Relaxed structures: amorphous Nb90Bi10 oxide

A learned potential made each cell by melting and quenching, and DFT then relaxed it at 0 K.

A cell of the glass, with its volume free (Bi3Nb27O72), relaxed in r2SCAN+rVV10:
102
Lattice="11.8664 0 0 0 11.8664 0 0 0 11.8664" pbc="T T T"
O 4.812 6.724 0.04
Nb 0.627 4.605 0.123
O 9.267 9.632 0.08
Nb 11.23 8.12 0.223
O 1.079 0.218 0.287
O 0.692 6.84 0.338
O 2.889 8.584 0.339
Nb 2.158 10.498 0.269
O 4.043 1.992 0.444
O 6.71 1.549 0.718
O 2.577 5.189 0.68
O 8.274 4.586 0.859
O 1.267 2.913 1.135
O 6.511 9.239 1.127
Nb 2.715 6.998 1.275
O 9.741 7.092 1.381
O 10.553 0.142 1.528
Nb 7.09 3.166 1.479
Nb 0.286 1.325 1.643
Nb 5.932 7.43 1.614
O 5.081 11.466 1.606
Nb 9.608 10.443 1.707
O 2.606 10.73 1.986
O 7.925 11.175 2.026
Bi 3.474 3.282 2.074
O 11.372 9.275 2.088
O 0.425 5.058 2.199
O 5.631 3.76 2.34
O 10.849 2.625 2.438
O 4.251 6.763 2.386
O 7.23 6.638 2.586
O 1.598 7.482 2.726
Nb 6.21 10.62 2.753
O 8.232 2.577 2.983
O 1.107 0.78 3.119
O 5.505 8.738 3.118
O 9.018 9.123 3.081
O 3.615 1.453 3.299
Nb 9.044 7.017 3.407
O 9.119 5.132 3.675
O 6.48 0.495 3.752
Nb 10.004 3.471 3.832
O 10.983 7.033 3.796
Nb 0.613 5.723 3.855
Nb 0.379 8.853 3.883
Nb 2.935 11.706 3.879
O 1.558 10.157 4.177
O 4.536 10.682 4.21
O 2.45 5.309 4.382
O 6.974 9.989 4.627
O 8.955 11.733 4.644
Nb 7.693 1.489 4.666
O 11.552 4.327 4.724
O 6.451 3.077 4.827
O 10.848 9.563 4.891
O 4.998 6.991 5.03
O 8.491 7.714 5.006
Nb 8.909 9.912 4.98
Nb 5.236 8.893 5.128
O 9.45 2.437 5.223
O 1.183 7.423 5.161
Nb 3.12 6.852 5.434
O 2.536 0.429 5.597
O 3.428 8.797 5.66
Bi 2.268 2.464 6.135
O 7.14 1.43 6.546
Nb 6.122 3.04 6.635
O 6.822 4.862 6.737
O 4.282 2.824 6.817
O 6.153 8.9 6.782
O 8.832 9.697 6.85
O 3.068 6.28 7.127
O 8.493 6.706 7.686
Nb 7.758 8.393 7.729
O 1.233 4.485 7.802
O 1.671 1.878 8.064
Nb 7.113 5.451 8.519
Bi 1.342 6.529 8.522
O 6.612 3.399 8.676
O 6.3 7.234 8.671
Nb 1.569 3.305 9.285
O 8.082 9.132 9.41
O 5.295 5.314 9.472
O 3.101 7.351 9.559
O 3.334 3.433 9.916
O 5.413 1.416 10.038
O 8.329 5.276 9.966
Nb 5.242 3.302 10.085
Nb 4.821 7.159 10.079
O 1.283 5.231 10.225
O 5.56 8.877 10.429
O 0.411 2.982 10.682
O 10.235 7.315 10.741
Nb 7.253 9.456 11.119
O 3.644 11.229 11.209
O 6.717 11.16 11.153
O 0.496 9.476 11.457
O 6.039 3.83 11.579
Nb 5.098 0.562 11.736
Nb 8.934 6.013 11.684
O 10.708 4.917 11.834
O 7.407 7.246 11.785

A cell of the glass, with its volume free (Bi3Nb27O72), relaxed in r2SCAN+rVV10:
102
Lattice="11.8314 0 0 0 11.8314 0 0 0 11.8314" pbc="T T T"
Nb 5.83 0.734 0.045
O 3.826 8.561 0.247
O 9.208 3.649 0.31
Nb 5.474 7.732 0.291
O 7.873 6.16 0.516
O 6.053 10.898 0.706
O 11.34 11.053 0.674
O 7.205 1.697 0.823
O 0.161 8.326 0.85
O 4.297 1.315 1.035
O 5.289 6.133 1.199
Nb 7.702 9.833 1.341
O 10.02 1.214 1.806
O 6.628 8.29 1.84
O 9.333 9.06 1.778
O 1.485 0.766 1.928
Nb 8.734 2.581 2.06
O 7.273 4.129 2.277
Nb 6.933 5.875 2.301
O 10.561 6.504 2.279
Nb 11.576 0.184 2.355
Nb 10.966 8.255 2.425
Nb 3.324 0.61 2.552
O 3.51 10.744 2.765
O 7.583 10.892 2.906
O 9.845 3.714 2.992
O 11.541 10.352 3.218
O 5.179 0.953 3.508
O 7.918 1.703 3.548
O 8.215 6.651 3.518
Bi 11.375 4.992 3.737
O 1.554 3.622 3.856
O 5.738 5.932 3.854
O 0.421 8.061 3.858
O 11.665 1.183 4.014
Nb 6.733 0.31 4.09
O 9.789 8.659 4.317
O 2.669 1.091 4.445
Nb 1.144 2.23 4.881
O 5.938 10.575 5.11
Nb 8.818 7.342 5.168
Nb 11.827 9.434 5.152
O 10.488 6.327 5.286
O 11.194 3.425 5.496
O 10.63 10.974 5.548
O 5.604 3.858 5.636
O 1.556 10.308 5.595
Nb 5.974 5.786 5.675
O 6.748 7.775 5.706
O 7.897 5.434 5.816
O 6.801 1.106 5.915
Bi 3.493 11.132 5.883
O 4.066 6.191 5.977
O 1.185 7.647 6.315
O 4.042 8.994 6.522
O 8.24 10.007 6.494
Nb 6.519 9.516 6.604
O 10.922 8.8 6.746
O 1.371 2.514 6.775
Nb 6.333 2.636 6.796
Nb 3.001 7.465 6.777
Nb 11.238 6.803 7.216
O 9.039 7.198 7.211
Nb 11.712 3.677 7.281
O 0.788 5.353 7.304
Nb 10.015 10.896 7.301
O 7.871 3.337 7.524
O 9.189 0.662 7.583
O 10.194 5.068 7.586
O 6.371 5.694 7.754
O 5.614 10.891 7.787
Nb 8.206 5.463 7.948
O 4.996 2.092 8.002
O 11.776 11.224 8.006
O 2.998 11.75 7.98
O 6.818 8.697 8.421
O 3.118 6.998 8.522
O 10.919 2.76 8.674
Nb 4.885 0.357 8.919
O 11.433 7.305 8.946
O 9.275 9.973 8.994
Nb 1.466 11.039 9.156
Bi 9.042 1.977 9.334
O 2.811 9.548 9.519
O 8.483 4.371 9.649
O 8.422 6.718 9.611
Nb 8.129 8.577 9.708
O 6.455 0.92 9.97
O 10.347 0.466 10.192
O 0.181 9.681 10.211
O 1.392 0.428 10.334
Nb 3.211 7.937 10.268
O 5.025 7.166 10.363
O 4.208 0.007 10.545
O 1.657 7.133 10.823
Nb 11.605 7.757 10.887
O 9.851 8.569 10.966
Nb 10.372 10.689 10.98
Nb 9.063 5.241 11.249
O 10.778 6.028 11.23
O 7.06 8.774 11.265
O 8.613 10.805 11.747

A cell of the glass, with its volume free (Bi3Nb27O72), relaxed in r2SCAN+rVV10:
102
Lattice="11.5348 0 0 0 11.5348 0 0 0 11.5348" pbc="T T T"
O 7.448 3.321 0.091
Nb 3.605 0.227 0.293
O 4.384 9.918 0.276
O 7.566 11.501 0.288
O 9.039 7.719 0.486
Bi 7.429 9.203 0.524
O 10.181 2.777 0.629
Nb 1.794 6.554 0.617
O 1.866 4.545 0.835
O 0.039 7.324 0.949
Nb 6.872 1.762 1.025
O 5.044 0.851 1.181
O 3.548 7.141 1.196
O 2.121 11.343 1.411
O 6.789 6.481 1.544
Nb 8.467 6.108 1.654
O 8.289 1.682 2.155
Nb 9.847 3.017 2.437
O 11.248 4.311 2.46
O 8.543 4.374 2.527
O 1.645 2.386 2.619
O 5.992 2.741 2.576
O 1.593 6.245 2.637
O 8.134 9.676 2.555
O 3.552 4.229 2.904
Nb 1.538 4.32 3.035
Nb 1.462 0.57 3.086
O 9.072 7.182 3.117
O 10.766 1.442 3.285
Bi 11.386 7.728 3.521
Nb 4.932 3.537 3.839
O 0.545 10.587 3.864
O 3.044 0.298 3.994
O 6.34 8.072 4.072
Nb 8.237 8.836 4.166
O 5.621 5.111 4.629
O 10.149 3.526 4.715
O 10.026 9.118 4.702
O 1.244 4.249 4.825
O 10.989 6.213 4.973
O 1.04 1.348 5.072
O 4.209 2.366 5.089
Nb 10.666 1.675 5.226
Nb 6.069 6.801 5.413
O 0.985 8.377 5.367
O 7.619 10.295 5.427
O 8.62 1.582 5.455
O 8.01 7.162 5.571
Nb 0.395 10.023 5.75
Nb 2.976 0.982 5.893
Nb 11.088 4.733 5.986
O 10.327 11.446 6.011
O 1.983 10.83 6.372
Nb 8.296 0.104 6.492
O 5.044 7.707 6.638
O 11.111 2.655 6.866
O 4.391 0.3 7.016
O 9.632 5.287 7.136
O 6.715 5.824 7.129
O 9.255 8.438 7.145
O 2.298 2.146 7.162
O 0.889 4.856 7.445
Nb 8.402 6.698 7.463
O 7.098 0.902 7.749
O 11.408 9.736 7.732
O 3.701 5.852 7.905
O 9.05 10.972 8.24
O 1.436 7.477 8.255
Nb 0.832 2.562 8.405
O 7.061 7.85 8.495
O 5.122 2.685 8.639
Nb 5.376 7.074 8.589
Nb 5.176 0.725 8.68
Nb 2.078 5.796 8.664
Nb 9.845 9.207 8.729
O 0.671 1.001 9.125
O 9.462 7.17 9.215
O 3.946 8.289 9.205
Bi 1.671 9.336 9.152
O 8.022 3.992 9.273
O 6.202 10.753 9.324
O 2.19 3.688 9.403
O 5.709 5.356 9.445
O 10.954 3.558 9.482
Nb 7.874 0.097 9.832
O 3.757 0.252 9.875
Nb 6.234 3.644 9.886
O 9.065 1.574 10.003
O 11.182 8.755 10.103
O 6.414 1.522 10.321
O 8.687 9.852 10.319
O 0.549 6.019 10.406
Nb 9.444 3.411 10.47
O 3.045 5.837 10.529
O 5.759 7.535 10.684
Nb 10.513 6.951 10.865
O 2.106 8.255 11.05
Nb 3.044 3.77 11.111
Nb 4.126 8.161 11.234
O 4.885 3.71 11.365
O 9.492 5.314 11.428
O 2.767 1.993 11.533

A cell of the glass, with its volume free (Bi3Nb27O72), relaxed in r2SCAN+rVV10:
102
Lattice="11.5239 0 0 0 11.5239 0 0 0 11.5239" pbc="T T T"
O 9.677 1.369 0.061
O 10.334 3.997 0.32
O 8.164 5.841 0.349
Nb 4.155 7.303 0.332
Nb 3.182 4.346 0.637
O 6.001 4.263 0.607
O 1.111 1.764 0.707
O 1.397 4.572 0.816
O 10.679 6.537 0.855
O 2.008 7.72 0.864
O 8.593 8.56 1.21
Nb 2.977 0.741 1.449
O 3.582 2.598 1.381
O 3.846 5.744 1.671
O 4.745 8.411 1.687
O 1.817 10.617 1.715
O 10.119 10.946 1.675
Nb 8.805 6.724 1.781
Nb 11.245 4.686 1.95
O 6.354 1.971 2.231
Nb 6.591 3.94 2.346
O 4.49 11.418 2.272
O 8.412 3.459 2.448
O 10.953 8.643 2.544
O 11.282 3.048 2.706
Nb 8.953 9.776 2.657
O 7.464 10.841 2.718
O 7.237 5.921 2.766
Nb 1.011 9.401 2.908
O 9.879 5.584 2.961
O 0.999 5.651 3.103
O 2.076 1.23 3.211
Nb 5.933 0.6 3.413
Bi 9.539 1.981 3.363
O 8.543 7.934 3.619
O 2.102 8.061 3.596
O 5.336 3.958 3.734
Bi 4.435 8.937 3.772
O 4.735 1.639 4.4
O 0.639 10.461 4.432
O 5.876 7.508 4.524
O 9.561 10.22 4.478
Nb 1.977 6.207 4.559
O 7.459 1.528 4.655
Nb 7.604 6.686 4.688
O 2.897 4.577 4.832
O 5.745 10.621 4.804
Nb 2.013 0.794 4.972
O 10.101 3.27 5.04
O 7.829 4.827 4.999
O 3.548 7.176 5.323
Nb 4.345 3.387 5.388
O 3.055 10.825 5.434
O 0.275 1.02 5.754
Nb 10.663 11.016 5.775
O 2.841 2.136 5.894
O 0.768 6.426 5.908
O 5.272 5.091 6.003
O 9.172 6.641 6.042
Nb 9.406 4.527 6.146
O 9.245 0.619 6.348
Nb 7.49 1.832 6.513
O 5.771 2.407 6.534
Nb 5.009 6.821 6.494
O 6.935 7.142 6.63
Bi 4.762 11.035 6.75
O 8.356 3.385 7.217
O 4.735 8.875 7.166
O 3.824 3.738 7.391
O 10.689 4.999 7.472
O 10.579 10.332 7.5
O 7.159 0.328 7.69
Nb 8.53 7.522 7.848
O 1.659 8.011 7.811
Nb 0.462 6.421 7.931
O 8.12 9.299 7.985
O 4.091 6.531 8.126
O 1.758 5.144 8.331
O 10.334 7.51 8.26
Nb 8.937 11.215 8.286
O 3.058 10.486 8.378
Nb 3.249 8.707 8.5
Nb 3.519 4.597 8.924
O 9.374 1.322 8.963
O 7.757 6.435 9.165
O 5.472 4.555 9.434
O 0.063 2.802 9.743
O 0.628 6.758 9.902
O 8.17 3.769 10.117
O 9.1 10.545 10.139
O 0.339 0.151 10.177
O 2.875 3.197 10.2
O 3.606 8.414 10.319
Nb 6.883 5.196 10.442
Nb 1.492 1.707 10.511
Nb 9.816 2.855 10.486
O 3.383 5.654 10.721
O 3.032 0.559 11.107
O 5.758 6.755 11.14
O 11.29 9.31 11.273
Nb 10.465 11.059 11.267
Nb 0.423 7.588 11.503
